Relaxed structures: R-3m B13C2(01-12) on Pm-3m AuZn(110)

3 cells of B13C2(01-12) on 6 of AuZn(110), with [2-1-10] along [1-11]; the film is strained by −1.0% and −3.6% in the plane and +1.7% along its normal. The learned potential PET-MAD placed the film on the substrate, for up to three pairs of terminations. DFT then relaxed up to 6 Å on each side of the interface, with the rest of the substrate held and the rest of the film rigid, and the same atoms of each slab alone.

The strained slab of R-3m B13C2(01-12) alone (117 B and 18 C atoms), relaxed in r2SCAN+rVV10:
135
Lattice="3.1399 4.4404 0 -12.5594 8.8809 0 0 0 25.6" pbc="T T F"
C -10.086 11.427 7.155
C -1.535 5.416 7.417
B -0.469 6.404 7.549
C -5.664 8.35 7.479
B -2.116 4.088 7.604
B -6.205 6.986 7.569
B -4.577 9.33 7.603
B -10.475 10.069 7.663
B -8.932 12.237 7.667
B 1.449 3.263 7.885
B -3.696 3.624 7.994
B -5.058 4.633 8.048
B -7.789 6.523 8.031
B -0.889 1.597 8.137
B -12.062 9.492 8.096
B -9.149 7.44 8.254
B -0.881 3.279 8.538
B 0.668 5.443 8.525
B -4.902 6.256 8.518
B -3.426 8.416 8.535
B -9.176 9.189 8.563
B -7.661 11.301 8.572
B -2.14 6.175 8.768
C -7.76 9.767 8.809
C 0.542 3.906 8.867
C -3.518 6.896 8.904
B -6.507 8.777 8.852
B -2.43 3.77 9.332
B -6.526 6.741 9.301
B -0.331 6.782 9.287
B -10.769 9.651 9.329
B -4.412 9.735 9.337
B -8.63 12.658 9.327
B -1.73 2.173 9.595
B -5.807 5.165 9.582
B -10 8.038 9.571
B 1.108 3.526 10.364
B -3.129 6.517 10.43
B -7.312 9.503 10.419
B -2.378 4.886 10.622
B -1.373 6.335 10.61
B -6.538 7.89 10.596
B -5.51 9.332 10.597
B -10.699 10.796 10.626
B -9.687 12.234 10.627
C -1.043 1.711 10.932
C -5.219 4.679 10.949
C -9.394 7.637 10.958
B 0.312 2.374 11.409
B 1.931 4.66 11.41
B -3.878 5.335 11.44
B -2.261 7.634 11.435
B -8.06 8.303 11.434
B -6.442 10.6 11.438
B -1.051 5.054 11.823
B -5.232 8.025 11.825
B -9.426 10.98 11.849
B -1.913 2.346 11.877
B 0.332 4.078 11.938
B -6.099 5.306 11.877
B -3.855 7.038 11.938
B -10.286 8.267 11.877
B -8.041 9.998 11.938
B -2.649 4.459 12.338
B -1.024 6.775 12.342
B -6.836 7.419 12.338
B -5.21 9.735 12.342
B -11.022 10.379 12.338
B -9.396 12.695 12.342
C -2.796 2.964 12.835
C -6.983 5.924 12.835
C -11.169 8.884 12.835
B 0.613 2.799 13.141
B 1.643 4.245 13.142
B -3.574 5.759 13.141
B -2.544 7.205 13.142
B -7.76 8.719 13.141
B -6.73 10.166 13.142
B -1.802 5.588 13.369
B -5.988 8.549 13.369
B -10.175 11.509 13.369
B -2.212 2.554 14.261
B -6.398 5.514 14.261
B -10.585 8.474 14.261
B 1.672 5.372 14.442
B -2.515 8.332 14.442
B -6.701 11.293 14.442
B -0.43 2.388 14.45
B -4.616 5.348 14.45
B -8.803 8.309 14.45
C -1.197 5.159 14.774
C -5.383 8.12 14.774
C -9.57 11.08 14.774
B -1.367 3.669 15.263
B 0.146 5.832 15.256
B -5.554 6.629 15.263
B -4.04 8.792 15.256
B -9.74 9.59 15.263
B -8.227 11.752 15.256
B -0.156 1.096 15.697
B -4.343 4.056 15.697
B -2.065 5.814 15.704
B -8.529 7.016 15.697
B -6.251 8.774 15.704
B -10.438 11.735 15.704
B -2.964 3.076 15.791
B -7.15 6.037 15.791
B -11.336 8.997 15.791
B 1.356 4.963 16.148
B -2.831 7.923 16.148
B -7.017 10.884 16.148
B -0.123 2.796 16.169
B -4.309 5.757 16.169
B -8.496 8.717 16.169
C 1.203 3.482 16.66
C -2.983 6.442 16.66
C -7.17 9.402 16.66
B -1.659 3.23 17.017
B -5.846 6.19 17.017
B 0.436 6.24 17.042
B -10.032 9.151 17.017
B -3.75 9.2 17.042
B -7.937 12.16 17.042
B -1.001 1.674 17.057
B -5.187 4.634 17.057
B -9.374 7.595 17.057
B 2.176 3.15 17.729
B -2.01 6.11 17.729
B -6.196 9.071 17.729
B -1.252 4.463 18.002
B -5.438 7.424 18.002
B -9.625 10.384 18.002
B -0.615 5.808 18.327
B -4.802 8.769 18.327
B -8.988 11.729 18.327
